Relaxed structures: Fm-3m SrCl2(111) on I4/mcm KInTe2(100)

6 cells of SrCl2(111) on 2 of KInTe2(100), with [1-21] along [010]; the film is strained by +1.1% and −0.7% in the plane and −0.1% along its normal. The learned potential PET-MAD placed the film on the substrate, for up to three pairs of terminations. DFT then relaxed up to 6 Å on each side of the interface, with the rest of the substrate held and the rest of the film rigid, and the same atoms of each slab alone.

The interface (60 Cl, 24 In, 24 K, 30 Sr and 48 Te atoms), relaxed in r2SCAN+rVV10:
186
Lattice="0 8.6211 0 -14.6714 0 0 0 0 60.48" pbc="T T F"
Te -7.337 1.601 7.732
Te -0.001 1.601 7.732
Te -11.004 7.028 7.738
Te -3.668 7.028 7.738
In -12.839 0.004 9.17
In -9.168 0.004 9.17
In -5.503 0.004 9.17
In -1.833 0.004 9.17
K -12.834 4.316 9.449
K -5.498 4.316 9.449
K -9.174 4.314 9.45
K -1.839 4.314 9.45
Te -11.004 1.516 10.712
Te -3.668 1.516 10.712
Te -7.337 7.109 10.713
Te -0.001 7.109 10.713
Te -7.336 2.77 12.103
Te -0.001 2.77 12.103
Te -11.002 5.85 12.104
Te -3.666 5.85 12.104
K -12.838 0 13.606
K -9.17 0 13.606
K -5.502 0 13.606
K -1.834 0 13.606
In -12.838 4.311 13.606
In -9.17 4.311 13.606
In -5.502 4.311 13.606
In -1.834 4.311 13.606
Te -11.004 2.788 15.128
Te -3.668 2.788 15.128
Te -7.336 5.833 15.128
Te 0 5.833 15.128
Te -7.336 1.523 16.393
Te 0 1.523 16.393
Te -11.004 7.098 16.393
Te -3.668 7.098 16.393
In -12.838 0 17.916
In -9.17 0 17.916
In -5.502 0 17.916
In -1.834 0 17.916
K -12.838 4.311 17.916
K -9.17 4.311 17.916
K -5.502 4.311 17.916
K -1.834 4.311 17.916
Te -11.004 1.523 19.439
Te -3.668 1.523 19.439
Te -7.336 7.098 19.439
Te 0 7.098 19.439
Te -7.336 2.788 20.704
Te 0 2.788 20.704
Te -11.004 5.833 20.704
Te -3.668 5.833 20.704
K -12.838 0 22.227
K -9.17 0 22.227
K -5.502 0 22.227
K -1.834 0 22.227
In -12.838 4.311 22.227
In -9.17 4.311 22.227
In -5.502 4.311 22.227
In -1.834 4.311 22.227
Te -11.004 2.788 23.749
Te -3.668 2.788 23.749
Te -7.336 5.833 23.749
Te 0 5.833 23.749
Te -7.336 1.523 25.014
Te 0 1.523 25.014
Te -11.004 7.098 25.014
Te -3.668 7.098 25.014
In -12.838 0 26.537
In -9.17 0 26.537
In -5.502 0 26.537
In -1.834 0 26.537
K -12.838 4.311 26.537
K -9.17 4.311 26.537
K -5.502 4.311 26.537
K -1.834 4.311 26.537
Te -7.335 7.085 28.03
Te -11.01 1.521 28.05
Te -3.661 1.521 28.05
Te 0 7.105 28.069
Te -7.332 2.799 29.288
Te -14.668 2.738 29.392
Te -11.11 5.839 29.424
Te -3.551 5.84 29.426
K -9.205 8.608 30.735
K -5.461 8.61 30.733
In -9.151 4.343 30.794
In -5.51 4.342 30.791
In -12.839 4.197 30.976
In -1.821 4.198 30.977
K -12.899 8.604 30.972
K -1.76 8.603 30.984
Te -7.33 6.04 32.108
Te -10.832 2.661 32.244
Te -3.83 2.661 32.243
Te -14.665 5.633 32.568
Cl -14.657 0.833 33.344
Cl -9.841 8.004 34.306
Cl -4.814 8.004 34.304
Cl -7.328 3.346 34.538
Cl -12.232 3.806 35.289
Cl -2.423 3.806 35.285
Sr -7.328 6.557 35.478
Sr -9.78 2.202 35.597
Sr -4.876 2.204 35.595
Sr -14.663 2.444 35.663
Sr -11.995 6.578 35.792
Sr -2.661 6.579 35.791
Cl -12.342 0.699 36.588
Cl -7.327 0.663 36.611
Cl -2.313 0.7 36.586
Cl -9.571 5.177 36.631
Cl -5.084 5.177 36.631
Cl -14.664 5.803 36.627
Cl -9.8 2.289 38.57
Cl -4.855 2.289 38.57
Cl -14.664 2.405 38.605
Cl -12.142 6.598 38.714
Cl -7.327 6.632 38.712
Cl -2.513 6.598 38.713
Sr -12.218 0.875 39.625
Sr -7.328 0.875 39.625
Sr -2.437 0.875 39.625
Sr -14.663 5.186 39.625
Sr -9.773 5.186 39.625
Sr -4.882 5.186 39.625
Cl -12.218 3.742 40.628
Cl -7.328 3.742 40.628
Cl -2.437 3.742 40.628
Cl -14.663 8.052 40.628
Cl -9.773 8.052 40.628
Cl -4.882 8.052 40.628
Cl -12.218 0.882 42.638
Cl -7.328 0.882 42.638
Cl -2.437 0.882 42.638
Cl -14.663 5.193 42.638
Cl -9.773 5.193 42.638
Cl -4.882 5.193 42.638
Sr -12.218 3.749 43.641
Sr -7.328 3.749 43.641
Sr -2.437 3.749 43.641
Sr -14.663 8.059 43.641
Sr -9.773 8.059 43.641
Sr -4.882 8.059 43.641
Cl -14.663 2.305 44.643
Cl -9.773 2.305 44.643
Cl -4.882 2.305 44.643
Cl -12.218 6.615 44.643
Cl -7.328 6.615 44.643
Cl -2.437 6.615 44.643
Cl -12.218 3.756 46.654
Cl -7.328 3.756 46.654
Cl -2.437 3.756 46.654
Cl -14.663 8.067 46.654
Cl -9.773 8.067 46.654
Cl -4.882 8.067 46.654
Sr -14.663 2.312 47.656
Sr -9.773 2.312 47.656
Sr -4.882 2.312 47.656
Sr -12.218 6.622 47.656
Sr -7.328 6.622 47.656
Sr -2.437 6.622 47.656
Cl -12.219 0.872 48.65
Cl -7.329 0.872 48.65
Cl -2.438 0.872 48.65
Cl -14.664 5.182 48.65
Cl -9.774 5.182 48.65
Cl -4.883 5.182 48.65
Cl -14.664 2.343 50.648
Cl -9.774 2.343 50.648
Cl -4.883 2.343 50.648
Cl -12.219 6.653 50.648
Cl -7.329 6.653 50.648
Cl -2.438 6.653 50.648
Sr -12.222 0.897 51.642
Sr -7.331 0.897 51.642
Sr -2.441 0.897 51.642
Sr -14.667 5.208 51.642
Sr -9.776 5.208 51.642
Sr -4.886 5.208 51.642
Cl -12.217 3.781 52.738
Cl -7.327 3.781 52.738
Cl -2.436 3.781 52.738
Cl -14.663 8.092 52.738
Cl -9.772 8.092 52.738
Cl -4.882 8.092 52.738

The strained slab of Fm-3m SrCl2(111) alone (60 Cl and 30 Sr atoms), relaxed in r2SCAN+rVV10:
90
Lattice="0 8.6211 0 -14.6714 0 0 0 0 32" pbc="T T F"
Cl -12.216 3.724 6.903
Cl -7.326 3.724 6.903
Cl -2.435 3.724 6.903
Cl -14.662 8.034 6.903
Cl -9.771 8.034 6.903
Cl -4.881 8.034 6.903
Sr -14.663 2.293 8
Sr -9.773 2.293 8
Sr -4.882 2.293 8
Sr -12.218 6.603 8
Sr -7.327 6.603 8
Sr -2.437 6.603 8
Cl -12.218 0.851 8.991
Cl -7.327 0.851 8.991
Cl -2.437 0.851 8.991
Cl -14.663 5.161 8.991
Cl -9.773 5.161 8.991
Cl -4.882 5.161 8.991
Cl -14.663 2.32 10.99
Cl -9.772 2.32 10.99
Cl -4.882 2.32 10.99
Cl -12.218 6.63 10.99
Cl -7.327 6.63 10.99
Cl -2.437 6.63 10.99
Sr -12.217 0.881 11.984
Sr -7.327 0.881 11.984
Sr -2.436 0.881 11.984
Sr -14.662 5.191 11.984
Sr -9.772 5.191 11.984
Sr -4.881 5.191 11.984
Cl -12.217 3.748 12.986
Cl -7.327 3.748 12.986
Cl -2.436 3.748 12.986
Cl -14.662 8.058 12.986
Cl -9.772 8.058 12.986
Cl -4.881 8.058 12.986
Cl -12.217 0.888 14.997
Cl -7.327 0.888 14.997
Cl -2.436 0.888 14.997
Cl -14.662 5.199 14.997
Cl -9.772 5.199 14.997
Cl -4.881 5.199 14.997
Sr -12.217 3.755 15.999
Sr -7.327 3.755 15.999
Sr -2.436 3.755 15.999
Sr -14.662 8.065 15.999
Sr -9.772 8.065 15.999
Sr -4.881 8.065 15.999
Cl -14.662 2.311 17.002
Cl -9.772 2.311 17.002
Cl -4.881 2.311 17.002
Cl -12.217 6.621 17.002
Cl -7.327 6.621 17.002
Cl -2.436 6.621 17.002
Cl -12.217 3.762 19.012
Cl -7.327 3.762 19.012
Cl -2.436 3.762 19.012
Cl -14.662 8.072 19.012
Cl -9.772 8.072 19.012
Cl -4.881 8.072 19.012
Sr -14.662 2.318 20.015
Sr -9.772 2.318 20.015
Sr -4.881 2.318 20.015
Sr -12.217 6.628 20.015
Sr -7.327 6.628 20.015
Sr -2.436 6.628 20.015
Cl -12.218 0.878 21.009
Cl -7.328 0.878 21.009
Cl -2.437 0.878 21.009
Cl -14.663 5.188 21.009
Cl -9.773 5.188 21.009
Cl -4.883 5.188 21.009
Cl -14.663 2.349 23.007
Cl -9.773 2.349 23.007
Cl -4.883 2.349 23.007
Cl -12.218 6.659 23.007
Cl -7.328 6.659 23.007
Cl -2.437 6.659 23.007
Sr -12.221 0.903 24.001
Sr -7.33 0.903 24.001
Sr -2.44 0.903 24.001
Sr -14.666 5.213 24.001
Sr -9.775 5.213 24.001
Sr -4.885 5.213 24.001
Cl -12.216 3.787 25.097
Cl -7.326 3.787 25.097
Cl -2.436 3.787 25.097
Cl -14.662 8.098 25.097
Cl -9.771 8.098 25.097
Cl -4.881 8.098 25.097
